Relaxed surfaces of SrPd3In2 (P6/mmm)

Miller indices refer to the conventional cell with roughly a = 5.9 Å, c = 4.3 Å. A slab's termination, or an adsorbate's site, needn't be the most stable one. Unless it was free, the lattice is the bulk crystal's, which may come from another functional.

A (11-21) slab (12 In, 18 Pd and 6 Sr atoms), relaxed in RPBE with the first 14 atoms held:
36
Lattice="7.4004 0 0 -0.2425 14.7988 0 0 0 22.7984" pbc="T T F"
Pd 2.366 4.953 10.166
Pd 2.244 12.352 10.166
Sr 0 0 11.399
Pd 3.7 0 11.399
In 2.426 2.466 11.399
Pd -0.061 3.7 11.399
In 4.853 4.933 11.399
Sr -0.121 7.399 11.399
Pd 3.579 7.399 11.399
In 2.305 9.866 11.399
Pd -0.182 11.099 11.399
In 4.731 12.332 11.399
Pd 4.913 2.447 12.632
Pd 4.792 9.846 12.632
Pd 7.27 0.14 8.2
In 2.48 0.01 8.787
In -0.043 5.06 8.797
In 2.261 7.371 8.802
In 7.197 12.307 8.776
Sr 5.118 2.319 9.099
Pd 1.059 2.467 9.063
Pd 4.923 6.311 9.098
Sr 4.973 9.612 9.148
Pd 0.932 9.757 9.103
Pd 4.75 13.703 9.083
Pd 2.408 1.096 13.715
Pd 6.226 5.042 13.696
Sr 2.185 5.187 13.651
Pd 2.235 8.488 13.701
Pd 6.099 12.332 13.736
Sr 2.04 12.479 13.699
In -0.039 2.492 14.023
In 4.896 7.428 13.996
In 7.201 9.739 14.001
In 4.678 14.789 14.011
Pd -0.112 14.659 14.598

A (11-21) slab with O added as an adsorbate (12 In, 1 O, 18 Pd and 6 Sr atoms), relaxed in RPBE with the first 23 atoms held:
37
Lattice="7.4004 0 0 -0.2425 14.7988 0 0 0 22.7984" pbc="T T F"
Pd 7.27 0.14 6.95
In 2.48 0.01 7.537
In -0.043 5.06 7.547
In 7.197 12.307 7.526
In 2.261 7.371 7.552
Sr 5.118 2.319 7.849
Pd 1.059 2.467 7.813
Pd 4.923 6.311 7.848
Pd 4.75 13.703 7.833
Sr 4.973 9.612 7.898
Pd 0.932 9.757 7.853
Pd 2.366 4.953 8.916
Pd 2.244 12.352 8.916
Sr 0 0 10.149
Pd 3.7 0 10.149
In 2.426 2.466 10.149
Pd -0.061 3.7 10.149
In 4.853 4.933 10.149
Sr -0.121 7.399 10.149
Pd 3.579 7.399 10.149
In 2.305 9.866 10.149
Pd -0.182 11.099 10.149
In 4.731 12.332 10.149
Pd 4.97 2.391 11.294
Pd 4.839 9.775 11.284
Pd 6.28 4.99 12.42
Pd 2.154 8.563 12.44
Sr 2.042 12.469 12.443
Pd 2.414 1.072 12.457
Pd 6.097 12.338 12.468
Sr 2.323 5.114 12.74
In -0.028 2.467 12.759
In 4.986 7.374 12.775
In 7.179 9.786 12.755
In 4.686 14.795 12.763
Pd -0.102 14.643 13.351
O 3.1 7.054 13.661

A (11-21) slab with O added as an adsorbate (12 In, 1 O, 18 Pd and 6 Sr atoms), relaxed in RPBE with the first 23 atoms held:
37
Lattice="7.4004 0 0 -0.2425 14.7988 0 0 0 22.7984" pbc="T T F"
Pd 7.27 0.14 6.95
In 2.48 0.01 7.537
In -0.043 5.06 7.547
In 7.197 12.307 7.526
In 2.261 7.371 7.552
Sr 5.118 2.319 7.849
Pd 1.059 2.467 7.813
Pd 4.923 6.311 7.848
Pd 4.75 13.703 7.833
Sr 4.973 9.612 7.898
Pd 0.932 9.757 7.853
Pd 2.366 4.953 8.916
Pd 2.244 12.352 8.916
Sr 0 0 10.149
Pd 3.7 0 10.149
In 2.426 2.466 10.149
Pd -0.061 3.7 10.149
In 4.853 4.933 10.149
Sr -0.121 7.399 10.149
Pd 3.579 7.399 10.149
In 2.305 9.866 10.149
Pd -0.182 11.099 10.149
In 4.731 12.332 10.149
Pd 4.959 2.392 11.337
Pd 4.93 9.79 11.327
Pd 2.419 1.024 12.443
Sr 2.069 12.495 12.443
Pd 6.155 4.81 12.459
Sr 1.902 5.562 12.495
O 7.25 6.776 12.468
Pd 6.104 12.324 12.469
Pd 2.522 8.845 12.588
In 0.022 2.432 12.77
In 5.017 7.383 12.787
In -0.069 9.769 12.8
In 4.703 14.782 12.775
Pd -0.096 14.621 13.393

A (11-21) slab with CO added as an adsorbate (1 C, 12 In, 1 O, 18 Pd and 6 Sr atoms), relaxed in RPBE with the first 23 atoms held:
38
Lattice="7.4004 0 0 -0.2425 14.7988 0 0 0 22.7984" pbc="T T F"
Pd 7.27 0.14 6.95
In 2.48 0.01 7.537
In -0.043 5.06 7.547
In 7.197 12.307 7.526
In 2.261 7.371 7.552
Sr 5.118 2.319 7.849
Pd 1.059 2.467 7.813
Pd 4.923 6.311 7.848
Pd 4.75 13.703 7.833
Sr 4.973 9.612 7.898
Pd 0.932 9.757 7.853
Pd 2.366 4.953 8.916
Pd 2.244 12.352 8.916
Sr 0 0 10.149
Pd 3.7 0 10.149
In 2.426 2.466 10.149
Pd -0.061 3.7 10.149
In 4.853 4.933 10.149
Sr -0.121 7.399 10.149
Pd 3.579 7.399 10.149
In 2.305 9.866 10.149
Pd -0.182 11.099 10.149
In 4.731 12.332 10.149
Pd 4.966 2.415 11.264
Pd 4.849 9.8 11.312
Pd 2.305 1.05 12.441
Pd 6.232 5.009 12.448
Sr 2.159 5.16 12.416
Sr 2.074 12.42 12.443
Pd 2.281 8.482 12.453
Pd 6.128 12.174 12.626
In 4.841 0.068 12.726
In 4.887 7.392 12.742
In 7.329 2.45 12.786
In 7.228 9.608 12.759
Pd -0.174 14.543 13.465
C 6.796 12.784 14.435
O 6.805 12.512 15.584

A (11-21) slab (12 In, 18 Pd and 6 Sr atoms), relaxed in RPBE with the first 23 atoms held:
36
Lattice="7.4004 0 0 -0.2425 14.7988 0 0 0 22.7984" pbc="T T F"
Pd 7.27 0.14 6.95
In 2.48 0.01 7.537
In -0.043 5.06 7.547
In 7.197 12.307 7.526
In 2.261 7.371 7.552
Sr 5.118 2.319 7.849
Pd 1.059 2.467 7.813
Pd 4.923 6.311 7.848
Pd 4.75 13.703 7.833
Sr 4.973 9.612 7.898
Pd 0.932 9.757 7.853
Pd 2.366 4.953 8.916
Pd 2.244 12.352 8.916
Sr 0 0 10.149
Pd 3.7 0 10.149
In 2.426 2.466 10.149
Pd -0.061 3.7 10.149
In 4.853 4.933 10.149
Sr -0.121 7.399 10.149
Pd 3.579 7.399 10.149
In 2.305 9.866 10.149
Pd -0.182 11.099 10.149
In 4.731 12.332 10.149
Pd 4.977 2.385 11.289
Pd 4.848 9.785 11.286
Pd 6.241 5.033 12.441
Sr 2.176 5.2 12.397
Sr 2.023 12.475 12.446
Pd 2.416 1.068 12.455
Pd 2.256 8.487 12.45
Pd 6.119 12.315 12.479
In -0.024 2.486 12.77
In 4.905 7.42 12.757
In 7.21 9.72 12.754
In 4.683 14.774 12.758
Pd -0.11 14.656 13.359

A (20-21) slab (16 In, 24 Pd and 8 Sr atoms), relaxed in RPBE with the first 22 atoms held:
48
Lattice="10.5511 0 0 -3.4036 11.4919 0 0 0 24.3098" pbc="T T F"
In 7.147 5.242 10.67
In 5.446 10.988 10.67
Pd 0.085 1.588 11.041
Pd -0.766 4.461 11.041
Pd 4.51 4.461 11.041
Pd -1.617 7.334 11.041
Pd -2.468 10.207 11.041
Pd 2.808 10.207 11.041
In 1.872 3.679 11.412
In 0.17 9.425 11.412
Sr 7.147 2.117 12.155
Sr 5.446 7.863 12.155
In 1.872 0.554 12.897
In 0.17 6.3 12.897
Pd 3.659 2.646 13.269
Pd 2.808 5.519 13.269
Pd 8.083 5.519 13.269
Pd 1.957 8.392 13.269
Pd 1.106 11.265 13.269
Pd 6.382 11.265 13.269
In 5.446 4.738 13.64
In 3.744 10.484 13.64
Sr 0.614 0.178 8.121
In 3.617 4.13 8.309
In 1.886 10.02 8.31
Pd 1.101 3.197 8.881
Pd -0.747 9.407 8.882
Pd 7.009 0.61 9.022
In 8.868 2.734 9.033
In 7.175 8.271 9.041
Pd 4.444 9.043 9.03
Pd 6.15 3.259 9.076
Pd 5.172 6.345 9.084
Sr 2.055 6.864 9.965
Sr 3.954 1.174 10.161
Sr -1.912 8.806 14.149
Sr -0.013 3.116 14.344
Pd 7.421 3.635 15.226
Pd 6.443 6.721 15.233
Pd 8.149 0.937 15.279
In 5.418 1.708 15.269
In 3.725 7.246 15.277
Pd 5.584 9.37 15.288
Pd 2.79 0.572 15.428
Pd 0.941 6.783 15.429
In -1.575 5.85 16.001
In -3.247 11.452 16
Sr 1.428 9.802 16.189

A (20-21) slab with O added as an adsorbate (16 In, 1 O, 24 Pd and 8 Sr atoms), relaxed in RPBE with the first 27 atoms held:
49
Lattice="10.5511 0 0 -3.4036 11.4919 0 0 0 24.3098" pbc="T T F"
Sr 0.614 0.178 6.871
In 3.617 4.13 7.059
In 1.886 10.02 7.06
Pd 1.101 3.197 7.631
Pd -0.747 9.407 7.632
Pd 7.009 0.61 7.772
In 8.868 2.734 7.783
Pd 6.15 3.259 7.826
Pd 5.172 6.345 7.834
In 7.175 8.271 7.791
Pd 4.444 9.043 7.78
Sr 2.055 6.864 8.715
Sr 3.954 1.174 8.911
In 7.147 5.242 9.42
In 5.446 10.988 9.42
Pd 0.085 1.588 9.791
Pd -0.766 4.461 9.791
Pd 4.51 4.461 9.791
Pd -1.617 7.334 9.791
Pd -2.468 10.207 9.791
Pd 2.808 10.207 9.791
In 1.872 3.679 10.162
In 0.17 9.425 10.162
Sr 7.147 2.117 10.905
Sr 5.446 7.863 10.905
In 1.872 0.554 11.647
In 0.17 6.3 11.647
Pd 2.838 5.601 11.929
Pd 3.689 2.62 12.009
Pd 8.08 5.52 11.986
Pd 1.976 8.413 12.042
Pd 1.168 11.315 11.967
Pd 6.409 11.25 12.006
In 3.71 10.495 12.482
In 5.343 4.689 12.589
Sr -1.945 8.839 12.972
Sr 0.05 3.082 13.138
Pd 8.261 0.926 14.048
In 5.552 1.656 14.025
Pd 7.474 3.631 13.956
Pd 6.459 6.703 13.999
In 3.735 7.315 14.03
Pd 5.612 9.383 14.02
Pd 2.933 0.765 14.083
Pd 1.021 6.638 14.154
In -1.525 5.816 14.705
O -1.265 10.224 14.86
In -3.132 11.436 14.887
Sr 0.988 9.679 15.065

A (20-21) slab with O added as an adsorbate (16 In, 1 O, 24 Pd and 8 Sr atoms), relaxed in RPBE with the first 27 atoms held:
49
Lattice="10.5511 0 0 -3.4036 11.4919 0 0 0 24.3098" pbc="T T F"
Sr 0.614 0.178 6.871
In 3.617 4.13 7.059
In 1.886 10.02 7.06
Pd 1.101 3.197 7.631
Pd -0.747 9.407 7.632
Pd 7.009 0.61 7.772
In 8.868 2.734 7.783
Pd 6.15 3.259 7.826
Pd 5.172 6.345 7.834
In 7.175 8.271 7.791
Pd 4.444 9.043 7.78
Sr 2.055 6.864 8.715
Sr 3.954 1.174 8.911
In 7.147 5.242 9.42
In 5.446 10.988 9.42
Pd 0.085 1.588 9.791
Pd -0.766 4.461 9.791
Pd 4.51 4.461 9.791
Pd -1.617 7.334 9.791
Pd -2.468 10.207 9.791
Pd 2.808 10.207 9.791
In 1.872 3.679 10.162
In 0.17 9.425 10.162
Sr 7.147 2.117 10.905
Sr 5.446 7.863 10.905
In 1.872 0.554 11.647
In 0.17 6.3 11.647
Pd 2.822 5.588 11.937
Pd 3.712 2.595 12.013
Pd 8.081 5.532 11.98
Pd 6.385 11.209 11.967
Pd 1.122 11.29 12.014
Pd 1.968 8.418 12.053
In 3.698 10.5 12.457
In 5.339 4.705 12.59
Sr -1.818 8.845 12.947
Sr 0.067 3.121 13.115
Pd 8.233 1.002 13.95
Pd 7.468 3.651 13.965
Pd 6.471 6.739 13.974
In 3.729 7.264 14.01
Pd 5.597 9.364 14.006
In 5.504 1.685 14.064
Pd 2.682 0.512 14.169
Pd 0.952 6.771 14.169
In -1.562 5.851 14.718
In -3.292 11.449 14.74
Sr 1.568 9.852 15.296
O 4.45 0.545 15.485

A (20-21) slab with CO added as an adsorbate (1 C, 16 In, 1 O, 24 Pd and 8 Sr atoms), relaxed in RPBE with the first 27 atoms held:
50
Lattice="10.5511 0 0 -3.4036 11.4919 0 0 0 24.3098" pbc="T T F"
Sr 0.614 0.178 6.871
In 3.617 4.13 7.059
In 1.886 10.02 7.06
Pd 1.101 3.197 7.631
Pd -0.747 9.407 7.632
Pd 7.009 0.61 7.772
In 8.868 2.734 7.783
Pd 6.15 3.259 7.826
Pd 5.172 6.345 7.834
In 7.175 8.271 7.791
Pd 4.444 9.043 7.78
Sr 2.055 6.864 8.715
Sr 3.954 1.174 8.911
In 7.147 5.242 9.42
In 5.446 10.988 9.42
Pd 0.085 1.588 9.791
Pd -0.766 4.461 9.791
Pd 4.51 4.461 9.791
Pd -1.617 7.334 9.791
Pd -2.468 10.207 9.791
Pd 2.808 10.207 9.791
In 1.872 3.679 10.162
In 0.17 9.425 10.162
Sr 7.147 2.117 10.905
Sr 5.446 7.863 10.905
In 1.872 0.554 11.647
In 0.17 6.3 11.647
Pd 3.669 2.619 11.975
Pd 8.078 5.464 12.002
Pd 2.835 5.57 11.967
Pd 2.021 8.42 12.017
Pd 1.142 11.261 12.014
Pd 6.378 11.294 12.003
In 3.754 10.524 12.462
In 5.374 4.677 12.61
Sr -1.918 8.811 12.855
Sr 0.138 3.156 13.161
In 5.366 1.683 13.99
Pd 6.499 6.731 14.007
In 3.774 7.267 14.026
Pd 7.547 3.655 14.142
Pd 5.635 9.385 14.053
Pd 2.81 0.556 14.168
Pd 8.283 0.986 14.188
Pd 1.01 6.778 14.153
In -1.507 5.971 14.756
In -3.147 11.378 14.783
Sr 1.393 9.767 14.959
C 8.292 2.448 15.609
O 8.428 2.511 16.781

A (20-21) slab with CO added as an adsorbate (1 C, 16 In, 1 O, 24 Pd and 8 Sr atoms), relaxed in RPBE with the first 27 atoms held:
50
Lattice="10.5511 0 0 -3.4036 11.4919 0 0 0 24.3098" pbc="T T F"
Sr 0.614 0.178 6.871
In 3.617 4.13 7.059
In 1.886 10.02 7.06
Pd 1.101 3.197 7.631
Pd -0.747 9.407 7.632
Pd 7.009 0.61 7.772
In 8.868 2.734 7.783
Pd 6.15 3.259 7.826
Pd 5.172 6.345 7.834
In 7.175 8.271 7.791
Pd 4.444 9.043 7.78
Sr 2.055 6.864 8.715
Sr 3.954 1.174 8.911
In 7.147 5.242 9.42
In 5.446 10.988 9.42
Pd 0.085 1.588 9.791
Pd -0.766 4.461 9.791
Pd 4.51 4.461 9.791
Pd -1.617 7.334 9.791
Pd -2.468 10.207 9.791
Pd 2.808 10.207 9.791
In 1.872 3.679 10.162
In 0.17 9.425 10.162
Sr 7.147 2.117 10.905
Sr 5.446 7.863 10.905
In 1.872 0.554 11.647
In 0.17 6.3 11.647
Pd 2.824 5.592 11.935
Pd 3.69 2.6 11.97
Pd 8.086 5.515 11.982
Pd 1.981 8.413 12.036
Pd 6.382 11.278 11.962
Pd 1.09 11.245 12.08
In 3.727 10.504 12.411
In 5.341 4.693 12.58
Sr -1.913 8.784 12.857
Sr -0.017 3.131 13.078
Pd 8.182 0.964 14.005
In 5.506 1.712 13.957
Pd 7.468 3.67 13.985
Pd 6.474 6.719 13.982
In 3.746 7.25 14.024
Pd 5.596 9.358 14.001
Pd 0.961 6.799 14.17
Pd 2.877 0.745 14.327
In -1.552 5.877 14.739
In -3.274 11.437 14.65
Sr 1.47 9.782 14.953
C 2.954 1.189 16.188
O 2.924 1.459 17.32

A (20-21) slab with CO added as an adsorbate (1 C, 16 In, 1 O, 24 Pd and 8 Sr atoms), relaxed in RPBE with the first 27 atoms held:
50
Lattice="10.5511 0 0 -3.4036 11.4919 0 0 0 24.3098" pbc="T T F"
Sr 0.614 0.178 6.871
In 3.617 4.13 7.059
In 1.886 10.02 7.06
Pd 1.101 3.197 7.631
Pd -0.747 9.407 7.632
Pd 7.009 0.61 7.772
In 8.868 2.734 7.783
Pd 6.15 3.259 7.826
Pd 5.172 6.345 7.834
In 7.175 8.271 7.791
Pd 4.444 9.043 7.78
Sr 2.055 6.864 8.715
Sr 3.954 1.174 8.911
In 7.147 5.242 9.42
In 5.446 10.988 9.42
Pd 0.085 1.588 9.791
Pd -0.766 4.461 9.791
Pd 4.51 4.461 9.791
Pd -1.617 7.334 9.791
Pd -2.468 10.207 9.791
Pd 2.808 10.207 9.791
In 1.872 3.679 10.162
In 0.17 9.425 10.162
Sr 7.147 2.117 10.905
Sr 5.446 7.863 10.905
In 1.872 0.554 11.647
In 0.17 6.3 11.647
Pd 2.817 5.586 11.929
Pd 3.693 2.594 11.978
Pd 8.062 5.493 11.951
Pd 6.398 11.279 11.994
Pd 1.941 8.41 12.063
Pd 1.131 11.258 12.053
In 3.739 10.487 12.41
In 5.328 4.683 12.598
Sr -1.918 8.844 12.87
Sr -0.013 3.081 13.062
Pd 7.45 3.606 13.949
Pd 6.475 6.75 13.95
In 3.795 7.301 13.938
Pd 8.182 0.922 14.039
In 5.444 1.682 14.031
Pd 5.615 9.406 14.037
Pd 2.806 0.56 14.179
Pd 1.082 6.699 14.32
In -1.594 5.824 14.612
In -3.226 11.472 14.761
Sr 1.462 9.834 14.963
C 1.41 6.445 16.191
O 1.532 6.222 17.327

A (20-21) slab (16 In, 24 Pd and 8 Sr atoms), relaxed in RPBE with the first 27 atoms held:
48
Lattice="10.5511 0 0 -3.4036 11.4919 0 0 0 24.3098" pbc="T T F"
Sr 0.614 0.178 6.871
In 3.617 4.13 7.059
In 1.886 10.02 7.06
Pd 1.101 3.197 7.631
Pd -0.747 9.407 7.632
Pd 7.009 0.61 7.772
In 8.868 2.734 7.783
Pd 6.15 3.259 7.826
Pd 5.172 6.345 7.834
In 7.175 8.271 7.791
Pd 4.444 9.043 7.78
Sr 2.055 6.864 8.715
Sr 3.954 1.174 8.911
In 7.147 5.242 9.42
In 5.446 10.988 9.42
Pd 0.085 1.588 9.791
Pd -0.766 4.461 9.791
Pd 4.51 4.461 9.791
Pd -1.617 7.334 9.791
Pd -2.468 10.207 9.791
Pd 2.808 10.207 9.791
In 1.872 3.679 10.162
In 0.17 9.425 10.162
Sr 7.147 2.117 10.905
Sr 5.446 7.863 10.905
In 1.872 0.554 11.647
In 0.17 6.3 11.647
Pd 2.83 5.597 11.934
Pd 3.697 2.595 11.984
Pd 8.08 5.507 11.986
Pd 1.992 8.414 12.031
Pd 1.139 11.265 12.047
Pd 6.398 11.274 11.993
In 3.747 10.498 12.421
In 5.337 4.687 12.596
Sr -1.901 8.814 12.89
Sr -0.027 3.109 13.085
Pd 8.186 0.949 14.034
In 5.451 1.686 14.046
Pd 7.447 3.641 13.99
Pd 6.466 6.733 13.973
In 3.738 7.268 14.035
Pd 5.617 9.38 14.03
Pd 2.813 0.561 14.177
Pd 0.951 6.805 14.171
In -1.562 5.86 14.724
In -3.223 11.464 14.737
Sr 1.42 9.797 14.971

A (20-21) slab with H added as an adsorbate (1 H, 16 In, 24 Pd and 8 Sr atoms), relaxed in RPBE with the first 25 atoms held:
49
Lattice="10.5511 0 0 -3.4036 11.4919 0 0 0 24.3098" pbc="T T F"
Sr 0.614 0.178 6.871
In 3.617 4.13 7.059
In 1.886 10.02 7.06
Pd 1.101 3.197 7.631
Pd -0.748 9.407 7.632
Pd 7.009 0.61 7.772
In 8.868 2.734 7.783
Pd 6.15 3.259 7.826
Pd 5.172 6.345 7.834
In 7.175 8.271 7.791
Pd 4.444 9.043 7.78
Sr 2.055 6.864 8.715
Sr 3.954 1.174 8.911
In 7.147 5.242 9.42
In 5.446 10.988 9.42
Pd 0.085 1.588 9.791
Pd -0.766 4.461 9.791
Pd 4.51 4.461 9.791
Pd -1.617 7.334 9.791
Pd -2.468 10.207 9.791
Pd 2.808 10.207 9.791
In 1.872 3.679 10.162
In 0.17 9.425 10.162
Sr 7.147 2.117 10.905
Sr 5.446 7.863 10.905
In 1.907 0.568 11.603
In 0.223 6.321 11.565
Pd 2.859 5.588 11.936
Pd 3.707 2.615 11.98
Pd 8.101 5.541 11.981
Pd 2.032 8.429 12.009
Pd 6.425 11.247 11.985
Pd 1.163 11.267 12.022
In 3.772 10.516 12.441
In 5.371 4.693 12.604
Sr -1.893 8.813 12.863
Sr 0.049 3.143 13.114
In 5.457 1.685 14.008
Pd 7.511 3.676 14.027
Pd 6.494 6.738 13.99
In 3.763 7.27 14.018
Pd 5.646 9.38 14.035
Pd 2.829 0.572 14.143
Pd 8.264 0.961 14.079
Pd 0.983 6.778 14.113
In -1.524 5.91 14.726
In -3.173 11.442 14.738
H 8.553 2.519 14.882
Sr 1.41 9.775 14.936

A (20-21) slab with H added as an adsorbate (1 H, 16 In, 24 Pd and 8 Sr atoms), relaxed in RPBE with the first 25 atoms held:
49
Lattice="10.5511 0 0 -3.4036 11.4919 0 0 0 24.3098" pbc="T T F"
Sr 0.614 0.178 6.871
In 3.617 4.13 7.059
In 1.886 10.02 7.06
Pd 1.101 3.197 7.631
Pd -0.748 9.407 7.632
Pd 7.009 0.61 7.772
In 8.868 2.734 7.783
Pd 6.15 3.259 7.826
Pd 5.172 6.345 7.834
In 7.175 8.271 7.791
Pd 4.444 9.043 7.78
Sr 2.055 6.864 8.715
Sr 3.954 1.174 8.911
In 7.147 5.242 9.42
In 5.446 10.988 9.42
Pd 0.085 1.588 9.791
Pd -0.766 4.461 9.791
Pd 4.51 4.461 9.791
Pd -1.617 7.334 9.791
Pd -2.468 10.207 9.791
Pd 2.808 10.207 9.791
In 1.872 3.679 10.162
In 0.17 9.425 10.162
Sr 7.147 2.117 10.905
Sr 5.446 7.863 10.905
In 1.908 0.572 11.596
In 0.211 6.343 11.567
Pd 2.838 5.593 11.93
Pd 3.669 2.608 12.043
Pd 8.117 5.526 11.978
Pd 2.037 8.423 12.009
Pd 1.185 11.298 11.988
Pd 6.439 11.284 12.002
In 3.789 10.506 12.37
In 5.357 4.7 12.582
Sr -0.015 3.147 13.03
Sr -1.819 8.885 13.002
Pd 8.129 0.963 14.008
In 5.44 1.722 14.028
Pd 7.464 3.665 13.97
Pd 6.511 6.754 13.962
In 3.78 7.242 14.007
Pd 5.62 9.393 14.027
Pd 0.986 6.777 14.118
Pd 2.833 0.43 14.165
In -1.526 5.858 14.705
In 0.092 0.073 14.754
Sr 1.644 9.798 14.979
H -0.771 10.627 15.212

A (20-21) slab with H added as an adsorbate (1 H, 16 In, 24 Pd and 8 Sr atoms), relaxed in RPBE with the first 25 atoms held:
49
Lattice="10.5511 0 0 -3.4036 11.4919 0 0 0 24.3098" pbc="T T F"
Sr 0.614 0.178 6.871
In 3.617 4.13 7.059
In 1.886 10.02 7.06
Pd 1.101 3.197 7.631
Pd -0.748 9.407 7.632
Pd 7.009 0.61 7.772
In 8.868 2.734 7.783
Pd 6.15 3.259 7.826
Pd 5.172 6.345 7.834
In 7.175 8.271 7.791
Pd 4.444 9.043 7.78
Sr 2.055 6.864 8.715
Sr 3.954 1.174 8.911
In 7.147 5.242 9.42
In 5.446 10.988 9.42
Pd 0.085 1.588 9.791
Pd -0.766 4.461 9.791
Pd 4.51 4.461 9.791
Pd -1.617 7.334 9.791
Pd -2.468 10.207 9.791
Pd 2.808 10.207 9.791
In 1.872 3.679 10.162
In 0.17 9.425 10.162
Sr 7.147 2.117 10.905
Sr 5.446 7.863 10.905
In 1.919 0.56 11.593
In 0.223 6.325 11.612
Pd 2.855 5.595 11.916
Pd 3.72 2.602 11.968
Pd 8.095 5.524 11.966
Pd 2.035 8.416 11.977
Pd 1.166 11.261 12.042
Pd 6.43 11.28 11.991
In 3.771 10.502 12.42
In 5.353 4.686 12.61
Sr -1.884 8.835 12.876
Sr 0.011 3.098 13.052
Pd 8.209 0.948 14.025
In 5.464 1.685 14.028
Pd 7.481 3.633 13.959
Pd 6.496 6.737 13.973
In 3.759 7.247 14.011
Pd 5.627 9.376 14.031
Pd 2.816 0.568 14.144
Pd 1.02 6.83 14.227
In -1.519 5.843 14.642
In -3.208 11.467 14.731
Sr 1.476 9.797 14.993
H 1.418 7.346 15.766

A (20-21) slab with CO added as an adsorbate (1 C, 16 In, 1 O, 24 Pd and 8 Sr atoms), relaxed in RPBE with the first 25 atoms held:
50
Lattice="10.5511 0 0 -3.4036 11.4919 0 0 0 24.3098" pbc="T T F"
Sr 0.614 0.178 6.871
In 3.617 4.13 7.059
In 1.886 10.02 7.06
Pd 1.101 3.197 7.631
Pd -0.748 9.407 7.632
Pd 7.009 0.61 7.772
In 8.868 2.734 7.783
Pd 6.15 3.259 7.826
Pd 5.172 6.345 7.834
In 7.175 8.271 7.791
Pd 4.444 9.043 7.78
Sr 2.055 6.864 8.715
Sr 3.954 1.174 8.911
In 7.147 5.242 9.42
In 5.446 10.988 9.42
Pd 0.085 1.588 9.791
Pd -0.766 4.461 9.791
Pd 4.51 4.461 9.791
Pd -1.617 7.334 9.791
Pd -2.468 10.207 9.791
Pd 2.808 10.207 9.791
In 1.872 3.679 10.162
In 0.17 9.425 10.162
Sr 7.147 2.117 10.905
Sr 5.446 7.863 10.905
In 1.9 0.563 11.601
In 0.227 6.324 11.568
Pd 3.688 2.626 11.969
Pd 8.114 5.475 11.999
Pd 2.863 5.575 11.96
Pd 2.049 8.43 12.007
Pd 1.161 11.265 12.005
Pd 6.398 11.302 12.002
In 3.774 10.533 12.462
In 5.399 4.681 12.604
Sr -1.907 8.81 12.84
Sr 0.148 3.171 13.142
In 5.377 1.685 13.99
Pd 6.516 6.734 14.001
In 3.787 7.27 14.024
Pd 5.652 9.388 14.049
Pd 2.817 0.563 14.138
Pd 7.563 3.662 14.136
Pd 1.018 6.772 14.109
Pd 8.298 0.996 14.183
In -1.486 5.977 14.741
In -3.131 11.386 14.766
Sr 1.391 9.764 14.942
C 8.31 2.457 15.605
O 8.449 2.521 16.776

A (20-21) slab (16 In, 24 Pd and 8 Sr atoms), relaxed in RPBE with the first 25 atoms held:
48
Lattice="10.5511 0 0 -3.4036 11.4919 0 0 0 24.3098" pbc="T T F"
Sr 0.614 0.178 6.871
In 3.617 4.13 7.059
In 1.886 10.02 7.06
Pd 1.101 3.197 7.631
Pd -0.748 9.407 7.632
Pd 7.009 0.61 7.772
In 8.868 2.734 7.783
Pd 6.15 3.259 7.826
Pd 5.172 6.345 7.834
In 7.175 8.271 7.791
Pd 4.444 9.043 7.78
Sr 2.055 6.864 8.715
Sr 3.954 1.174 8.911
In 7.147 5.242 9.42
In 5.446 10.988 9.42
Pd 0.085 1.588 9.791
Pd -0.766 4.461 9.791
Pd 4.51 4.461 9.791
Pd -1.617 7.334 9.791
Pd -2.468 10.207 9.791
Pd 2.808 10.207 9.791
In 1.872 3.679 10.162
In 0.17 9.425 10.162
Sr 7.147 2.117 10.905
Sr 5.446 7.863 10.905
In 1.918 0.563 11.601
In 0.223 6.325 11.564
Pd 2.856 5.6 11.93
Pd 3.723 2.604 11.976
Pd 8.116 5.518 11.982
Pd 2.025 8.425 12.017
Pd 1.169 11.269 12.036
Pd 6.429 11.284 11.99
In 3.776 10.508 12.419
In 5.363 4.693 12.592
Sr -1.891 8.814 12.873
Sr -0.009 3.122 13.065
Pd 8.211 0.959 14.028
In 5.471 1.688 14.042
Pd 7.468 3.648 13.983
Pd 6.485 6.737 13.97
In 3.755 7.273 14.03
Pd 5.64 9.384 14.027
Pd 2.83 0.568 14.149
Pd 0.963 6.797 14.12
In -1.538 5.866 14.707
In -3.198 11.473 14.718
Sr 1.422 9.792 14.952

A (11-21) slab (16 In, 24 Pd and 8 Sr atoms), relaxed in RPBE with the first 22 atoms held:
48
Lattice="7.4004 0 0 -0.2425 14.7988 0 0 0 25.2646" pbc="T T F"
Sr 0 0 11.399
Pd 3.7 0 11.399
In 2.426 2.466 11.399
Pd -0.061 3.7 11.399
In 4.853 4.933 11.399
Sr -0.121 7.399 11.399
Pd 3.579 7.399 11.399
In 2.305 9.866 11.399
Pd -0.182 11.099 11.399
In 4.731 12.332 11.399
Pd 4.913 2.447 12.632
Pd 4.792 9.846 12.632
Pd 2.487 1.193 13.865
In 0 2.427 13.865
Sr 2.426 4.893 13.865
Pd 6.127 4.893 13.865
In 4.853 7.36 13.865
Pd 2.366 8.593 13.865
In -0.121 9.826 13.865
Sr 2.305 12.293 13.865
Pd 6.005 12.293 13.865
In 4.731 14.759 13.865
Pd 7.254 0.155 8.202
In 2.456 0.043 8.791
In -0.066 5.079 8.768
In 2.245 7.388 8.783
In 7.161 12.329 8.793
Sr 5.115 2.333 9.072
Pd 1.044 2.493 9.066
Pd 4.878 6.288 9.084
Sr 4.962 9.609 9.113
Pd 0.932 9.79 9.093
Pd 4.719 13.72 9.078
Pd 2.308 5.006 10.212
Pd 2.193 12.403 10.207
Pd -0.003 7.286 15.053
Pd -0.13 14.688 15.058
Pd 1.373 2.502 16.172
Sr 4.743 2.684 16.152
Pd 4.827 6.005 16.181
Pd 1.261 9.8 16.198
Sr 4.59 9.959 16.192
Pd 4.744 13.371 16.186
In 0.06 4.905 16.481
In 2.371 7.213 16.497
In -0.151 12.25 16.474
In 2.302 14.762 16.472
Pd 2.452 12.138 17.063
